Relaxed structures from a DFT study of these cases:
- TiCl4 adsorbed on a full inhibitor layer of acetylacetone (enol) (bound by Hacac + NH2* → C5H7O2* + NH3; 3.4 per nm²) on amorphous Si3N4 with 4.3 NH2 and 4.3 NH per nm²
- the reaction [C5H7O2]* + TiCl4 → Cl* + [C5H7O2]TiCl3 at a full inhibitor layer of acetylacetone (enol) (bound by Hacac + NH2* → C5H7O2* + NH3; 3.4 per nm²) on amorphous Si3N4 with 4.3 NH2 and 4.3 NH per nm²
- TiCl4 adsorbed on a full inhibitor layer of acetylacetone (enol) (bound by Hacac + NH2* → C5H7O2* + NH3; 3.4 per nm²), less one molecule per cell, on amorphous Si3N4 with 4.3 NH2 and 4.3 NH per nm²
- the reaction N-H* + TiCl4 → N-TiCl3* + HCl at a full inhibitor layer of acetylacetone (enol) (bound by Hacac + NH2* → C5H7O2* + NH3; 3.4 per nm²), less one molecule per cell, on amorphous Si3N4 with 4.3 NH2 and 4.3 NH per nm²
- the reaction [C5H7O2]* + TiCl4 → Cl* + [C5H7O2]TiCl3 at a full inhibitor layer of acetylacetone (enol) (bound by Hacac + NH2* → C5H7O2* + NH3; 3.4 per nm²), less one molecule per cell, on amorphous Si3N4 with 4.3 NH2 and 4.3 NH per nm²

They can include metastable forms and reference structures, such as a clean host or a free molecule. Learned potentials proposed many of the starting structures, and made any amorphous part.

A slab (C15ClH41N42O6Si31), relaxed in r2SCAN+rVV10 with the first 39 atoms held:
136
Lattice="10.7284 0 0 0.5929 10.8538 0 0 0 27.5" pbc="T T F"
H 2.188 4.547 6
H 5.754 2.33 6.18
H 10.494 4.261 6.169
H 3.997 7.335 6.398
H 6.981 8.052 6.417
H 3.483 2.948 6.589
H 6.258 10.457 6.727
H 5.228 4.859 6.786
Si 1.007 4.577 6.898
H 1.956 8.568 7.009
H 10.335 1.802 7.178
N 3.734 6.919 7.282
Si 5.192 1.868 7.478
N 3.711 2.662 7.536
N 8.811 6.255 7.483
H 2.967 10.382 7.474
N 5.474 0.144 7.553
H 8.732 0.884 7.605
H 11.187 8.916 7.608
N 0.959 6.191 7.706
Si 7.428 7.49 7.714
N 8.138 0.096 7.828
Si 4.791 5.75 7.882
Si 2.231 7.385 7.867
N 10.335 8.554 8.019
N 1.193 3.546 8.275
Si 10.277 6.88 8.401
N 3.258 10.443 8.433
Si 10.619 2.415 8.501
N 6.178 6.616 8.522
Si 6.697 0.455 8.707
N 6.376 2.136 8.839
Si 2.889 3.427 8.774
Si 9.291 9.658 8.783
Si 8.696 4.95 8.914
N 7.897 8.588 8.904
N 9.094 3.269 8.985
N 3.942 4.813 9.137
N 2.371 7.853 9.543
Si 2.262 0.797 9.613
N 0.541 1.139 9.56
Si 3.488 9.262 9.639
Si 7.494 3.03 9.836
N 9.801 5.956 9.785
N 7.274 4.741 9.894
N 3.072 2.271 10.002
N 4.985 8.637 10.028
Si 6.643 8.917 10.046
Si 6.425 6.202 10.216
N 7.112 10.531 10.346
N 9.654 10.512 10.315
Si 3.925 5.105 10.822
N 3.425 10.57 10.804
Si 10.53 0.267 10.9
Si 1.962 7.082 11.104
N 7.058 7.583 11.091
N 5.014 6.291 11.244
N 2.299 5.346 11.29
Si 10.031 5.763 11.45
N 7.766 2.452 11.457
Si 8.437 10.334 11.514
Si 3.656 2.453 11.62
N 4.634 3.801 11.612
Si 4.698 7.947 11.647
N 0.969 9.702 11.649
N 11.101 7.073 11.723
N 10.519 4.12 11.818
N 3.032 8.001 12.13
N 4.742 1.268 12.202
N 10.48 1.377 12.259
Si 9.41 2.776 12.294
Si 1.437 4.238 12.334
Si 4.383 10.7 12.254
Si 10.65 8.575 12.439
N 8.966 8.862 12.381
Si 6.441 1.715 12.511
H 5.058 4.078 12.485
N 8.734 6.03 12.532
Si 7.934 7.51 12.526
N 2.213 2.702 12.583
N 5.296 9.286 12.597
N 7.412 0.389 12.902
Si 2.153 9.346 12.877
Si 1.268 1.372 13.2
H 8.561 5.285 13.206
N 2.949 10.834 13.312
H 5.382 9.098 13.592
O 6.239 2.845 13.704
H 7.776 10.672 13.707
N 9.001 3.285 13.889
O 7.002 7.554 13.913
N 0.878 8.761 13.891
Cl 1.422 5.092 14.265
H 8.423 2.669 14.444
H 9.826 3.514 14.434
H 6.293 5.274 14.361
H 4.606 4.846 14.592
H 1.025 8.025 14.568
H 9.543 0.052 14.746
O 0.727 1.629 14.745
C 5.956 3.246 14.934
O 4.377 7.857 14.888
C 5.618 4.692 14.989
H 9.375 8.199 15.045
O 5.795 0.292 15.155
H 9.125 6.469 15.245
C 7.328 7.622 15.213
H 3.395 1.549 15.265
C 8.766 7.453 15.564
C 9.228 0.133 15.786
C 1.385 1.284 15.882
H 2.64 2.999 15.92
H 8.988 1.185 15.962
C 2.72 1.916 16.044
C 5.978 2.47 16.05
H 5.635 5.079 16.004
C 4.953 8.034 15.961
H 8.94 10.372 15.956
C 5.996 1.025 16.125
C 6.379 7.833 16.162
H 8.938 7.577 16.63
C 10.913 10.546 16.721
C 0.854 0.429 16.78
H 3.152 1.689 17.017
H 5.868 3.001 16.987
H 3.106 8.379 17
H 6.743 7.889 17.18
C 4.173 8.523 17.157
H 4.36 9.597 17.263
C 6.199 0.448 17.504
O 10.736 9.596 17.477
H 6.854 10.218 17.451
H 1.46 0.194 17.646
H 7.105 0.85 17.961
H 4.493 8.046 18.085
H 5.364 0.736 18.151

A molecule (C5Cl3H7O2Ti), relaxed in r2SCAN+rVV10:
18
C5Cl3H7O2Ti
C -1.08 2.184 1.269
C -0.579 0.94 0.619
O -1.313 -0.105 0.819
C 0.579 0.918 -0.135
C 1.029 -0.268 -0.735
C 2.278 -0.303 -1.55
O 0.403 -1.364 -0.615
H -1.166 2.016 2.344
H -2.087 2.398 0.904
H -0.432 3.035 1.08
H 1.145 1.828 -0.263
H 2.04 -0.668 -2.551
H 2.756 0.671 -1.617
H 2.969 -1.024 -1.109
Ti -1.279 -1.963 0.312
Cl -0.05 -3.43 1.42
Cl -2.037 -2.62 -1.658
Cl -3.176 -2.245 1.464

A slab (C15Cl4H43N43O6Si31Ti), relaxed in r2SCAN+rVV10 with the first 39 atoms held:
143
Lattice="10.7284 0 0 0.5929 10.8538 0 0 0 27.5" pbc="T T F"
H 2.188 4.547 6
H 5.754 2.33 6.18
H 10.494 4.261 6.169
H 3.997 7.335 6.398
H 6.981 8.052 6.417
H 3.483 2.948 6.589
H 6.258 10.457 6.727
H 5.228 4.859 6.786
Si 1.007 4.577 6.898
H 1.956 8.568 7.009
H 10.335 1.802 7.178
N 3.734 6.919 7.282
Si 5.192 1.868 7.478
N 3.711 2.662 7.536
N 8.811 6.255 7.483
H 2.967 10.382 7.474
N 5.474 0.144 7.553
H 8.732 0.884 7.605
H 11.187 8.916 7.608
N 0.959 6.191 7.706
Si 7.428 7.49 7.714
N 8.138 0.096 7.828
Si 4.791 5.75 7.882
Si 2.231 7.385 7.867
N 10.335 8.554 8.019
N 1.193 3.546 8.275
Si 10.277 6.88 8.401
N 3.258 10.443 8.433
Si 10.619 2.415 8.501
N 6.178 6.616 8.522
Si 6.697 0.455 8.707
N 6.376 2.136 8.839
Si 2.889 3.427 8.774
Si 9.291 9.658 8.783
Si 8.696 4.95 8.914
N 7.897 8.588 8.904
N 9.094 3.269 8.985
N 3.942 4.813 9.137
N 2.371 7.853 9.543
N 0.548 1.137 9.547
Si 2.266 0.796 9.613
Si 3.489 9.26 9.63
Si 7.499 3.025 9.845
N 9.784 5.975 9.791
N 7.274 4.739 9.893
N 3.066 2.27 10.009
N 4.984 8.625 10
Si 6.641 8.923 10.036
Si 6.427 6.197 10.218
N 7.105 10.534 10.335
N 9.649 10.542 10.299
Si 3.937 5.088 10.828
N 3.43 10.561 10.805
Si 10.532 0.267 10.876
Si 1.97 7.075 11.105
N 7.032 7.593 11.102
N 5.016 6.284 11.249
N 2.317 5.345 11.314
N 7.795 2.451 11.461
Si 10.02 5.765 11.451
Si 8.433 10.357 11.499
Si 3.667 2.448 11.627
N 4.647 3.788 11.605
Si 4.723 7.948 11.622
N 0.977 9.687 11.593
N 0.387 7.056 11.746
N 10.509 4.124 11.801
N 3.048 7.998 12.137
N 4.742 1.264 12.234
N 10.499 1.364 12.242
Si 9.43 2.773 12.296
Si 1.423 4.242 12.335
N 8.982 8.871 12.309
Si 4.386 10.706 12.257
Si 10.65 8.581 12.408
H 5.131 3.978 12.481
N 8.699 6.029 12.526
Si 7.95 7.537 12.518
Si 6.463 1.754 12.557
N 2.22 2.717 12.605
N 5.264 9.281 12.591
Si 2.145 9.365 12.832
N 7.389 0.367 12.899
Si 1.275 1.376 13.177
N 2.939 10.84 13.307
H 8.849 5.575 13.421
H 5.809 9.285 13.446
H 7.761 10.634 13.699
N 6.202 2.86 13.835
H 3.67 6.151 13.78
N 9.071 3.16 13.927
O 1.211 4.907 13.864
N 0.869 8.804 13.861
O 7.169 7.823 13.953
H 7.055 3.275 14.198
H 6.339 5.317 14.152
H 3.799 4.483 14.338
H 9.675 3.838 14.383
H 8.901 2.387 14.554
H 5.629 2.504 14.59
C 3.427 5.475 14.607
H 0.988 8.079 14.557
O 0.682 1.608 14.72
C 1.956 5.464 14.807
C 6.583 7.243 15.002
H 9.678 0.131 15.078
C 6.676 5.771 15.087
O 6.283 10.211 15.149
H 7.719 5.481 15.244
O 9.823 5.694 15.367
H 3.241 1.396 15.467
H 3.936 5.827 15.5
H 2.746 3.077 15.627
H 8.136 0.802 15.72
C 1.196 1.673 15.936
H 6.091 5.375 15.913
C 1.373 6.03 15.903
C 5.937 7.992 15.936
C 9.077 0.299 15.964
C 5.768 9.431 15.96
C 2.62 2.08 16.054
C 10.675 6.163 16.125
H 9.364 10.189 16.387
H 2.039 6.456 16.644
H 3.817 9.89 16.637
H 5.492 7.441 16.754
C 0.404 1.455 17.032
C 4.843 9.959 17.021
C 9.77 1.039 17.055
H 2.961 2.085 17.087
H 4.473 0.148 17.228
Cl 6.847 2.765 17.23
C 10.259 6.944 17.345
H 9.183 7.102 17.345
H 10.776 7.907 17.389
H 4.896 9.384 17.945
H 0.826 1.701 17.999
O 9.13 1.251 18.122
H 10.542 6.397 18.248
Cl 7.876 9.95 18.799
Ti 7.285 1.336 18.95
Cl 5.137 1.43 19.613
Cl 8.145 2.161 20.793

A slab (C15Cl4H43N43O6Si31Ti), relaxed in r2SCAN+rVV10 with the first 39 atoms held:
143
Lattice="10.7284 0 0 0.5929 10.8538 0 0 0 27.5" pbc="T T F"
H 2.188 4.547 6
H 5.754 2.33 6.18
H 10.494 4.261 6.169
H 3.997 7.335 6.398
H 6.981 8.052 6.417
H 3.483 2.948 6.589
H 6.258 10.457 6.727
H 5.228 4.859 6.786
Si 1.007 4.577 6.898
H 1.956 8.568 7.009
H 10.335 1.802 7.178
N 3.734 6.919 7.282
Si 5.192 1.868 7.478
N 3.711 2.662 7.536
N 8.811 6.255 7.483
H 2.967 10.382 7.474
N 5.474 0.144 7.553
H 8.732 0.884 7.605
H 11.187 8.916 7.608
N 0.959 6.191 7.706
Si 7.428 7.49 7.714
N 8.138 0.096 7.828
Si 4.791 5.75 7.882
Si 2.231 7.385 7.867
N 10.335 8.554 8.019
N 1.193 3.546 8.275
Si 10.277 6.88 8.401
N 3.258 10.443 8.433
Si 10.619 2.415 8.501
N 6.178 6.616 8.522
Si 6.697 0.455 8.707
N 6.376 2.136 8.839
Si 2.889 3.427 8.774
Si 9.291 9.658 8.783
Si 8.696 4.95 8.914
N 7.897 8.588 8.904
N 9.094 3.269 8.985
N 3.942 4.813 9.137
N 2.371 7.853 9.543
N 0.544 1.135 9.55
Si 2.264 0.795 9.611
Si 3.489 9.26 9.63
Si 7.498 3.025 9.839
N 9.792 5.97 9.791
N 7.276 4.74 9.897
N 3.067 2.267 10.003
N 4.985 8.628 10.002
Si 6.642 8.923 10.039
Si 6.427 6.2 10.217
N 7.107 10.533 10.338
N 9.65 10.531 10.307
Si 3.935 5.093 10.828
N 3.428 10.562 10.801
Si 10.536 0.259 10.883
Si 1.97 7.079 11.109
N 7.032 7.594 11.105
N 5.017 6.286 11.248
N 2.319 5.35 11.328
N 7.798 2.441 11.447
Si 10.031 5.762 11.454
Si 8.433 10.347 11.506
Si 3.671 2.45 11.616
N 4.657 3.786 11.585
Si 4.725 7.95 11.624
N 0.976 9.677 11.598
N 10.52 4.123 11.804
N 0.387 7.058 11.751
N 3.049 8.005 12.135
N 4.745 1.265 12.225
N 10.512 1.362 12.249
Si 4.388 10.705 12.247
Si 9.439 2.768 12.273
N 8.975 8.859 12.331
Si 1.429 4.248 12.361
Si 10.648 8.578 12.426
Si 6.464 1.749 12.541
H 5.152 3.978 12.454
N 8.725 6.036 12.538
Si 7.941 7.524 12.529
N 2.233 2.721 12.594
N 5.272 9.285 12.587
Si 2.148 9.367 12.838
N 7.393 0.37 12.904
Si 1.29 1.385 13.179
H 8.588 5.33 13.252
N 2.946 10.841 13.299
H 5.752 9.278 13.483
H 7.754 10.64 13.704
N 6.191 2.865 13.817
H 3.435 6.375 13.801
N 9.03 3.162 13.882
O 1.218 4.855 13.916
O 7.092 7.762 13.932
N 0.871 8.821 13.867
H 3.935 4.708 14.087
H 7.028 3.278 14.21
H 8.73 2.366 14.43
H 9.716 3.674 14.442
H 6.598 5.222 14.446
H 5.553 2.543 14.534
C 3.434 5.57 14.541
H 0.922 8.188 14.653
O 0.796 1.637 14.762
C 2.037 5.212 14.909
H 9.616 0.107 15.039
C 6.728 7.231 15.098
O 6.24 10.181 15.145
H 3.548 1.185 15.321
H 8.081 5.609 15.342
C 7.002 5.788 15.289
H 2.991 2.864 15.389
H 4.002 5.885 15.414
C 1.513 1.412 15.861
C 2.922 1.893 15.877
C 9.332 0.395 16.054
H 9.171 1.475 16.063
O 10.134 4.398 16.073
C 6.135 7.986 16.061
C 5.937 9.418 16.073
C 1.622 5.244 16.203
H 6.563 5.422 16.215
H 9.015 10.734 16.345
Cl 9.765 7.833 16.646
C 0.344 4.819 16.748
C 0.989 0.728 16.921
H 3.299 1.966 16.895
H 2.359 5.58 16.923
C 10.44 0.1 17.001
H 5.875 7.461 16.97
H 4.214 9.842 17.235
C 5.299 9.969 17.321
H 4.93 0.175 17.417
H 1.641 0.555 17.767
O 10.861 10.145 17.95
C 10.96 4.859 18.249
H 5.626 9.436 18.212
H 9.919 4.775 18.55
H 0.792 4.017 18.668
H 0.666 5.771 18.66
Ti 9.509 8.809 18.674
Cl 8.275 10.618 19.146
Cl 7.849 7.387 19.211
Cl 10.931 8.195 20.237

A slab (C15H43N43O6Si31), relaxed in r2SCAN+rVV10 with the first 39 atoms held:
138
Lattice="10.7284 0 0 0.5929 10.8538 0 0 0 27.5" pbc="T T F"
H 2.188 4.547 6
H 5.754 2.33 6.18
H 10.494 4.261 6.169
H 3.997 7.335 6.398
H 6.981 8.052 6.417
H 3.483 2.948 6.589
H 6.258 10.457 6.727
H 5.228 4.859 6.786
Si 1.007 4.577 6.898
H 1.956 8.568 7.009
H 10.335 1.802 7.178
N 3.734 6.919 7.282
Si 5.192 1.868 7.478
N 3.711 2.662 7.536
N 8.811 6.255 7.483
H 2.967 10.382 7.474
N 5.474 0.144 7.553
H 8.732 0.884 7.605
H 11.187 8.916 7.608
N 0.959 6.191 7.706
Si 7.428 7.49 7.714
N 8.138 0.096 7.828
Si 4.791 5.75 7.882
Si 2.231 7.385 7.867
N 10.335 8.554 8.019
N 1.193 3.546 8.275
Si 10.277 6.88 8.401
N 3.258 10.443 8.433
Si 10.619 2.415 8.501
N 6.178 6.616 8.522
Si 6.697 0.455 8.707
N 6.376 2.136 8.839
Si 2.889 3.427 8.774
Si 9.291 9.658 8.783
Si 8.696 4.95 8.914
N 7.897 8.588 8.904
N 9.094 3.269 8.985
N 3.942 4.813 9.137
N 2.371 7.853 9.543
N 0.548 1.137 9.548
Si 2.267 0.796 9.614
Si 3.49 9.261 9.63
Si 7.499 3.026 9.842
N 9.782 5.976 9.791
N 7.274 4.739 9.893
N 3.067 2.27 10.009
N 4.985 8.624 10.003
Si 6.642 8.921 10.038
Si 6.425 6.196 10.217
N 7.106 10.532 10.337
N 9.651 10.539 10.299
Si 3.935 5.089 10.829
N 3.431 10.56 10.803
Si 10.535 0.266 10.879
Si 1.969 7.076 11.104
N 7.041 7.587 11.099
N 2.315 5.346 11.314
N 5.016 6.285 11.252
Si 10.018 5.765 11.45
N 7.792 2.454 11.456
Si 8.435 10.357 11.498
Si 3.66 2.449 11.631
N 4.644 3.788 11.607
Si 4.717 7.949 11.625
N 0.979 9.685 11.594
N 0.385 7.056 11.742
N 10.501 4.122 11.796
N 3.045 7.998 12.138
N 4.739 1.267 12.238
N 10.498 1.362 12.243
Si 9.427 2.768 12.289
Si 1.416 4.241 12.333
N 8.983 8.873 12.314
Si 4.382 10.707 12.258
Si 10.652 8.58 12.408
H 5.128 3.984 12.482
N 8.705 6.029 12.539
Si 7.955 7.536 12.514
Si 6.462 1.754 12.552
N 2.214 2.72 12.604
N 5.263 9.28 12.593
Si 2.145 9.367 12.838
N 7.394 0.373 12.894
Si 1.265 1.379 13.199
N 2.94 10.842 13.304
H 8.922 5.634 13.451
H 5.802 9.288 13.453
H 7.786 10.651 13.707
N 6.211 2.86 13.837
H 3.597 6.17 13.791
N 9.064 3.093 13.937
O 1.178 4.916 13.855
N 0.87 8.799 13.859
O 7.169 7.825 13.951
H 6.274 5.341 14.11
H 7.086 3.228 14.206
H 9.651 3.786 14.392
H 3.771 4.524 14.406
H 9.032 2.262 14.513
H 5.61 2.507 14.572
C 3.368 5.515 14.637
H 0.973 8.103 14.585
O 0.73 1.613 14.754
C 1.896 5.457 14.825
H 10.202 10.837 14.921
C 6.579 7.249 14.994
C 6.618 5.771 15.052
H 3.411 1.721 15.236
H 7.652 5.447 15.205
O 6.341 10.217 15.155
O 9.75 5.609 15.363
H 3.855 5.912 15.524
C 1.418 1.367 15.891
H 2.568 3.148 15.858
H 6.011 5.387 15.869
C 1.29 5.942 15.946
C 2.723 2.077 16.011
C 5.995 8.007 15.963
C 5.926 9.451 16.032
C 9.897 10.852 15.967
H 9.122 10.105 16.137
H 8.899 0.992 16.189
C 10.59 5.975 16.192
H 1.933 6.349 16.716
H 5.561 7.462 16.791
C 0.944 0.551 16.855
C 11.06 10.576 16.882
H 3.175 1.916 16.987
H 4.177 10.025 17.088
C 5.26 10.021 17.259
H 4.996 0.193 17.411
C 10.151 6.514 17.523
H 9.081 6.362 17.65
H 10.373 7.586 17.578
H 1.574 0.418 17.727
O 10.996 9.671 17.71
H 5.449 9.423 18.151
H 10.699 6.037 18.339

A slab (C15H43N43O6Si31), relaxed in r2SCAN+rVV10 with the first 39 atoms held:
138
Lattice="10.7284 0 0 0.5929 10.8538 0 0 0 27.5" pbc="T T F"
H 2.188 4.547 6
H 5.754 2.33 6.18
H 10.494 4.261 6.169
H 3.997 7.335 6.398
H 6.981 8.052 6.417
H 3.483 2.948 6.589
H 6.258 10.457 6.727
H 5.228 4.859 6.786
Si 1.007 4.577 6.898
H 1.956 8.568 7.009
H 10.335 1.802 7.178
N 3.734 6.919 7.282
Si 5.192 1.868 7.478
N 3.711 2.662 7.536
N 8.811 6.255 7.483
H 2.967 10.382 7.474
N 5.474 0.144 7.553
H 8.732 0.884 7.605
H 11.187 8.916 7.608
N 0.959 6.191 7.706
Si 7.428 7.49 7.714
N 8.138 0.096 7.828
Si 4.791 5.75 7.882
Si 2.231 7.385 7.867
N 10.335 8.554 8.019
N 1.193 3.546 8.275
Si 10.277 6.88 8.401
N 3.258 10.443 8.433
Si 10.619 2.415 8.501
N 6.178 6.616 8.522
Si 6.697 0.455 8.707
N 6.376 2.136 8.839
Si 2.889 3.427 8.774
Si 9.291 9.658 8.783
Si 8.696 4.95 8.914
N 7.897 8.588 8.904
N 9.094 3.269 8.985
N 3.942 4.813 9.137
N 2.371 7.853 9.543
N 0.536 1.125 9.546
Si 2.257 0.796 9.61
Si 3.486 9.263 9.633
Si 7.5 3.029 9.84
N 9.793 5.967 9.79
N 7.274 4.741 9.889
N 3.063 2.267 10.004
N 4.986 8.642 10.015
Si 6.646 8.922 10.042
Si 6.428 6.2 10.213
N 9.653 10.49 10.319
N 7.111 10.533 10.354
Si 3.938 5.092 10.826
N 3.42 10.567 10.803
Si 10.531 0.248 10.889
Si 1.965 7.07 11.106
N 7.052 7.587 11.092
N 5.016 6.291 11.238
N 2.316 5.34 11.313
N 7.798 2.468 11.451
Si 10.024 5.755 11.455
Si 8.432 10.319 11.526
Si 3.672 2.446 11.617
N 4.654 3.786 11.588
Si 4.701 7.949 11.622
N 0.974 9.683 11.647
N 11.109 7.051 11.746
N 10.517 4.122 11.808
N 3.038 7.984 12.14
N 4.751 1.265 12.227
N 10.506 1.361 12.235
Si 4.393 10.699 12.243
Si 9.439 2.764 12.291
Si 1.43 4.234 12.34
H 5.166 3.986 12.446
Si 10.657 8.561 12.445
N 8.977 8.847 12.387
Si 6.475 1.761 12.546
N 8.72 6.03 12.542
Si 7.925 7.516 12.526
N 2.227 2.707 12.596
N 5.284 9.273 12.596
N 7.368 0.354 12.89
Si 2.158 9.342 12.873
Si 1.279 1.367 13.183
H 8.531 5.318 13.237
N 2.955 10.829 13.314
H 5.274 9.043 13.59
H 7.643 0.057 13.815
N 6.232 2.881 13.819
H 3.732 5.987 13.78
N 9.061 3.133 13.92
O 1.251 4.884 13.892
O 6.981 7.575 13.925
N 0.889 8.752 13.897
H 3.855 4.257 14.117
H 7.089 3.28 14.196
H 9.691 3.778 14.393
H 8.972 2.311 14.518
H 5.579 2.607 14.539
C 3.547 5.218 14.534
H 1.037 8.008 14.567
O 0.723 1.653 14.719
C 2.101 5.164 14.87
H 9.297 6.977 15.019
O 4.347 8.18 15.01
H 9.249 8.745 15.117
C 7.338 7.817 15.185
H 4.156 5.44 15.407
C 8.795 7.822 15.493
O 8.985 0.604 15.596
H 3.2 1.02 15.553
C 1.141 1.32 15.932
O 10.056 4.956 15.954
H 2.778 2.663 16.056
C 1.66 5.383 16.143
C 4.987 8.212 16.062
C 2.573 1.603 16.235
C 6.421 8.068 16.167
C 9.637 0.38 16.612
C 0.305 5.262 16.633
H 8.964 7.765 16.567
C 0.288 0.777 16.84
H 2.422 5.633 16.871
H 6.837 8.192 17.159
H 3.196 8.601 17.167
H 2.824 1.356 17.265
C 4.251 8.425 17.369
H 8.57 10.207 17.496
H 0.701 0.557 17.817
C 9.59 10.476 17.759
H 4.672 9.273 17.914
H 4.363 7.548 18.012
H 10.166 9.574 17.988
C 10.861 5.531 18.114
H 9.809 5.472 18.38
H 0.533 6.515 18.375
H 8.996 0.235 18.664
H 0.695 4.794 18.693

A slab (C15Cl4H43N43O6Si31Ti), relaxed in r2SCAN+rVV10 with the first 39 atoms held:
143
Lattice="10.7284 0 0 0.5929 10.8538 0 0 0 27.5" pbc="T T F"
H 2.188 4.547 6
H 5.754 2.33 6.18
H 10.494 4.261 6.169
H 3.997 7.335 6.398
H 6.981 8.052 6.417
H 3.483 2.948 6.589
H 6.258 10.457 6.727
H 5.228 4.859 6.786
Si 1.007 4.577 6.898
H 1.956 8.568 7.009
H 10.335 1.802 7.178
N 3.734 6.919 7.282
Si 5.192 1.868 7.478
N 3.711 2.662 7.536
N 8.811 6.255 7.483
H 2.967 10.382 7.474
N 5.474 0.144 7.553
H 8.732 0.884 7.605
H 11.187 8.916 7.608
N 0.959 6.191 7.706
Si 7.428 7.49 7.714
N 8.138 0.096 7.828
Si 4.791 5.75 7.882
Si 2.231 7.385 7.867
N 10.335 8.554 8.019
N 1.193 3.546 8.275
Si 10.277 6.88 8.401
N 3.258 10.443 8.433
Si 10.619 2.415 8.501
N 6.178 6.616 8.522
Si 6.697 0.455 8.707
N 6.376 2.136 8.839
Si 2.889 3.427 8.774
Si 9.291 9.658 8.783
Si 8.696 4.95 8.914
N 7.897 8.588 8.904
N 9.094 3.269 8.985
N 3.942 4.813 9.137
N 2.371 7.853 9.543
Si 2.278 0.804 9.612
N 0.561 1.16 9.566
Si 3.486 9.262 9.634
Si 7.492 3.029 9.844
N 9.778 5.974 9.797
N 7.276 4.741 9.901
N 3.087 2.279 10.009
N 4.987 8.644 10.017
Si 6.644 8.917 10.04
Si 6.42 6.2 10.222
N 7.116 10.53 10.33
N 9.668 10.568 10.278
Si 3.929 5.085 10.831
N 3.43 10.569 10.798
Si 10.543 0.282 10.889
Si 1.974 7.059 11.102
N 7.036 7.586 11.107
N 4.998 6.295 11.226
N 2.3 5.321 11.306
N 7.763 2.456 11.471
Si 9.998 5.773 11.464
Si 8.46 10.347 11.464
Si 3.67 2.46 11.631
Si 4.706 7.952 11.63
N 0.993 9.701 11.595
N 4.659 3.803 11.651
N 0.392 7.05 11.731
N 10.448 4.104 11.812
N 3.038 7.984 12.134
N 4.739 1.26 12.202
Si 4.384 10.699 12.244
N 10.476 1.373 12.277
Si 9.37 2.743 12.303
Si 1.382 4.228 12.325
N 9.017 8.88 12.254
Si 10.674 8.58 12.387
H 5.086 4.113 12.522
Si 7.953 7.588 12.522
Si 6.455 1.699 12.563
N 2.206 2.715 12.582
N 8.726 6.086 12.588
N 5.261 9.28 12.613
Si 2.159 9.354 12.841
N 7.415 0.335 12.867
Si 1.276 1.379 13.185
N 2.939 10.843 13.299
H 9.007 5.776 13.522
H 5.245 9.046 13.614
H 7.792 10.583 13.649
O 1.092 4.885 13.838
O 7.108 7.893 13.92
N 0.882 8.788 13.85
N 8.881 3.028 13.997
H 8.43 3.946 14.042
H 3.59 5.938 14.023
N 6.291 2.501 14.051
H 5.335 2.634 14.361
H 3.594 4.205 14.38
Cl 6.323 5.35 14.526
H 1.018 8.066 14.547
H 9.718 3.115 14.573
O 0.761 1.689 14.742
C 3.277 5.183 14.751
C 1.813 5.218 14.9
H 9.548 7.753 14.94
H 9.094 9.449 15.018
O 4.481 8.174 15.082
C 7.468 8.101 15.19
H 3.296 1.001 15.406
O 9.676 5.584 15.36
C 8.885 8.459 15.429
H 5.949 4.543 15.529
Ti 7.409 2.107 15.551
O 9.07 0.904 15.721
H 3.779 5.387 15.691
C 1.241 1.223 15.891
Cl 6.222 0.215 16.052
H 2.863 2.546 16.124
C 1.206 5.598 16.057
C 5.129 7.958 16.11
C 2.67 1.471 16.17
C 6.567 8.038 16.202
C 10.511 5.746 16.25
H 9.108 8.472 16.492
C 9.728 0.515 16.726
C 0.415 0.608 16.793
Cl 5.511 3.197 16.785
H 1.856 5.82 16.893
H 2.976 1.104 17.146
Cl 8.55 3.352 17.127
H 6.978 8.136 17.199
H 3.334 7.719 17.251
C 4.41 7.633 17.396
C 10.085 6.164 17.638
H 0.878 0.266 17.707
H 9.007 6.294 17.677
H 4.664 6.617 17.715
H 8.661 10.438 17.711
H 10.596 7.09 17.922
C 9.031 0.024 17.956
H 4.733 8.304 18.195
H 10.382 5.4 18.361
H 10.25 10.182 18.513
H 8.838 0.894 18.591
